Relaxed surfaces of Pr5W10Si10C3 (Cmmm)

Miller indices refer to the conventional cell with roughly a = 5.9 Å, b = 29.7 Å, c = 5.5 Å. A slab's termination, or an adsorbate's site, needn't be the most stable one. Unless it was free, the lattice is the bulk crystal's, which may come from another functional.

A (001) slab (6 C, 10 Pr, 20 Si and 20 W atoms), relaxed in r2SCAN with the first 28 atoms held:
56
Lattice="5.9324 0 0 2.9662 14.793 0 0 0 25.3014" pbc="T T F"
C 0 0 10.522
W 1.443 1.44 10.522
W 4.489 1.44 10.522
W 1.44 4.475 10.522
W 4.492 4.475 10.522
C 5.932 5.889 10.522
W 1.483 7.397 10.522
W 4.449 7.397 10.522
C 2.966 8.904 10.522
W 4.406 10.318 10.522
W 7.459 10.318 10.522
W 4.409 13.353 10.522
W 7.455 13.353 10.522
Si 2.966 0 12.03
Si 5.932 2.957 12.027
Si 2.966 5.852 12.037
Si 5.932 8.941 12.037
Si 2.966 11.836 12.027
Pr 0 0 13.265
Pr 2.966 2.93 13.265
Pr 5.932 5.954 13.265
Pr 2.966 8.839 13.265
Pr 5.932 11.863 13.265
Si 2.966 0 14.499
Si 5.932 2.957 14.502
Si 2.966 5.852 14.492
Si 5.932 8.941 14.492
Si 2.966 11.836 14.502
Pr 0 0 7.928
Pr 2.966 2.939 8.046
Pr 5.932 5.958 7.958
Pr 2.966 8.835 7.958
Pr 5.932 11.854 8.046
Si 2.966 0 8.927
Si 5.932 2.957 8.932
Si 2.966 5.854 8.927
Si 5.932 8.939 8.927
Si 2.966 11.836 8.932
C 0 0 16.015
W 1.436 1.431 16.017
W 4.496 1.431 16.017
W 1.427 4.493 16.021
W 4.505 4.493 16.021
C 5.932 5.898 16.011
W 1.483 7.397 16.005
W 4.449 7.397 16.005
C 2.966 8.895 16.011
W 4.394 10.3 16.021
W 7.471 10.3 16.021
W 4.402 13.362 16.017
W 7.463 13.362 16.017
Si 2.966 0 17.338
Si 5.932 2.954 17.326
Si 2.966 11.839 17.326
Si 2.966 5.865 17.354
Si 5.932 8.928 17.354

A (021) slab (6 C, 10 Pr, 20 Si and 20 W atoms), relaxed in r2SCAN with the first 23 atoms held:
56
Lattice="5.9324 0 0 2.9662 15.777 0 0 0 26.6443" pbc="T T F"
Si 5.932 4.997 11.694
Pr 5.932 1.77 11.807
W 4.409 9.661 11.808
W 7.455 9.661 11.808
Si 2.966 14.306 11.926
C 2.966 11.01 12.308
Si 2.966 7.715 12.691
Pr 2.966 4.474 12.81
W 4.409 12.36 12.809
W 7.455 12.36 12.809
Si 2.966 1.247 12.923
Si 5.932 10.486 13.722
Pr 5.932 7.31 13.861
W 4.406 15.206 13.864
W 7.459 15.206 13.864
Si 5.932 4.144 13.997
C 5.932 0.755 14.356
Si 2.966 13.26 14.747
W 1.483 2.169 14.88
W 4.449 2.169 14.88
Pr 2.966 10.057 14.88
Si 2.966 6.854 15.012
C 2.966 3.582 15.404
Si 2.966 3.028 7.944
W 1.449 1.339 8.873
W 4.483 1.339 8.873
Si 5.932 6.002 8.999
Pr 5.932 9.143 8.974
C 5.932 2.642 9.138
Si 2.966 15.155 9.553
W 1.498 4.087 9.731
W 4.435 4.087 9.731
Si 2.966 8.825 9.787
Pr 2.966 11.95 9.839
C 2.966 5.482 10.209
Si 2.966 2.113 10.642
W 1.567 6.829 10.74
W 4.365 6.829 10.74
Si 5.932 11.559 10.818
Pr 5.932 14.697 10.802
Si 2.966 0.162 15.846
W 1.463 4.854 15.931
W 4.47 4.854 15.931
Pr 5.932 12.82 15.861
Si 5.932 9.627 15.994
Pr 2.966 15.65 16.82
Si 5.932 3.018 16.996
W 1.5 7.776 16.979
W 4.432 7.776 16.979
Si 2.966 12.411 17.128
C 2.966 9.117 17.521
Si 2.966 5.87 17.657
Pr 2.966 2.565 17.764
W 4.441 10.434 17.796
W 7.424 10.434 17.796
Si 5.932 8.694 18.757

A (041) slab (9 C, 15 Pr, 30 Si and 30 W atoms), relaxed in r2SCAN with the first 31 atoms held:
84
Lattice="5.9324 0 0 2.9662 18.4162 0 0 0 28.7106" pbc="T T F"
Si 5.932 7.914 12.12
Pr 2.966 15.149 12.186
Si 2.966 3.969 12.252
W 1.44 1.961 12.648
W 4.492 1.961 12.648
Pr 2.966 7.1 13.045
Si 2.966 18.262 12.953
Si 5.932 14.414 13.177
C 5.932 3.097 13.49
W 4.409 12.36 13.531
W 7.455 12.36 13.531
Si 2.966 10.244 13.836
Pr 5.932 17.503 13.931
Si 5.932 6.451 14.092
W 1.483 4.308 14.388
W 4.449 4.308 14.388
C 2.966 13.516 14.388
Si 2.966 2.165 14.685
Pr 5.932 9.529 14.846
Si 2.966 16.788 14.941
W 4.409 14.673 15.246
W 7.455 14.673 15.246
C 2.966 5.519 15.286
Si 5.932 12.618 15.599
Pr 5.932 1.516 15.732
Si 2.966 8.77 15.824
W 1.526 6.655 16.129
W 4.406 6.655 16.129
Si 5.932 4.647 16.525
Pr 2.966 11.883 16.591
Si 2.966 0.702 16.657
Si 2.966 7.266 7.82
Pr 5.932 0.101 7.895
W 1.486 5.309 8.419
W 4.446 5.309 8.419
Si 5.932 3.226 8.483
Si 5.932 17.749 8.554
Pr 2.966 10.315 8.722
C 5.932 6.484 8.958
Si 2.966 13.633 9.348
W 4.481 15.711 9.254
W 7.383 15.711 9.254
Pr 2.966 2.333 9.551
Si 5.932 9.833 9.593
C 2.966 16.869 9.872
W 1.435 7.632 9.988
W 4.498 7.632 9.988
Si 2.966 5.475 10.352
Pr 5.932 12.778 10.44
Si 5.932 1.663 10.523
C 2.966 8.823 10.843
W 4.447 17.967 10.813
W 7.418 17.967 10.813
Si 5.932 15.907 11.251
Pr 5.932 4.794 11.36
Si 2.966 12.066 11.382
W 4.427 9.948 11.721
W 7.438 9.948 11.721
W 4.422 17.089 17.049
W 7.443 17.089 17.049
Pr 2.966 3.801 17.381
Si 2.966 14.979 17.384
Si 5.932 11.113 17.556
C 2.966 18.206 17.943
W 1.559 9.065 17.965
W 4.374 9.065 17.965
Si 2.966 6.939 18.31
Pr 5.932 14.25 18.31
Si 5.932 3.134 18.427
W 1.536 0.986 18.787
W 4.397 0.986 18.787
C 2.966 10.228 18.901
Pr 5.932 6.253 19.226
Si 5.932 17.198 19.175
Si 2.966 13.463 19.402
W 4.455 11.39 19.519
W 7.41 11.39 19.519
C 2.966 2.076 19.883
Si 5.932 9.414 19.94
Pr 2.966 16.71 20.052
Si 2.966 5.307 20.175
W 1.478 3.288 20.365
W 4.454 3.288 20.365
Si 5.932 1.324 20.941

A (061) slab (9 C, 15 Pr, 30 Si and 30 W atoms), relaxed in r2SCAN with the first 28 atoms held:
84
Lattice="5.9324 0 0 2.9662 22.126 0 0 0 26.0565" pbc="T T F"
Si 5.932 6.559 11.447
W 1.483 8.718 11.583
W 4.449 8.718 11.583
Pr 5.932 19.781 11.583
Si 2.966 10.877 11.719
Si 5.932 14.645 12.224
Pr 2.966 5.714 12.344
W 4.489 16.779 12.346
W 7.376 16.779 12.346
Si 2.966 18.862 12.409
C 5.932 9.726 12.704
Si 2.966 0.552 12.955
W 1.526 2.686 13.077
W 4.406 2.686 13.077
Si 5.932 4.733 13.089
Pr 2.966 13.743 13.071
C 5.932 17.741 13.417
Si 2.966 8.624 13.745
W 1.44 10.671 13.756
W 4.492 10.671 13.756
Pr 2.966 21.739 13.762
Si 5.932 12.805 13.878
C 2.966 3.631 14.129
Si 2.966 16.62 14.424
Pr 5.932 7.643 14.489
W 4.489 18.704 14.487
W 7.376 18.704 14.487
Si 5.932 20.838 14.61
Si 5.932 10.83 7.855
Pr 2.966 1.793 8.035
W 4.446 12.848 8.096
W 7.419 12.848 8.096
Si 2.966 14.875 8.07
Si 5.932 0.932 8.577
Si 5.932 18.913 8.591
Pr 2.966 9.867 8.725
W 4.4 20.91 8.822
W 7.465 20.91 8.822
C 5.932 13.898 8.901
Si 2.966 4.708 9.176
Si 5.932 8.801 9.233
Pr 2.966 17.812 9.402
W 1.485 6.757 9.529
W 4.448 6.757 9.529
C 5.932 21.923 9.652
Pr 5.932 3.658 10.106
Si 2.966 12.718 10.075
W 4.523 14.796 10.087
W 7.342 14.796 10.087
Si 5.932 16.956 10.141
C 2.966 7.751 10.389
W 1.492 0.681 10.806
W 4.441 0.681 10.806
Si 2.966 20.708 10.823
Si 2.966 2.812 10.93
Pr 5.932 11.748 10.89
Si 5.932 2.421 15.102
W 1.47 4.607 15.247
W 4.462 4.607 15.247
Pr 5.932 15.643 15.196
Si 2.966 6.769 15.317
Pr 2.966 1.569 15.976
Si 5.932 10.487 15.957
W 4.525 12.642 16.013
W 7.34 12.642 16.013
Si 2.966 14.72 16.037
C 5.932 5.524 16.48
W 4.325 20.527 16.58
W 7.539 20.527 16.58
Pr 2.966 9.653 16.718
Si 5.932 18.469 16.724
Si 5.932 0.564 16.807
C 5.932 13.535 17.211
W 1.536 6.525 17.284
W 4.396 6.525 17.284
Pr 2.966 17.542 17.428
Si 5.932 8.522 17.506
Si 2.966 4.403 17.572
C 5.932 20.27 17.667
Pr 5.932 3.475 17.987
Si 2.966 12.566 18.026
W 4.45 14.586 18.016
W 7.415 14.586 18.016
Si 5.932 16.594 18.262
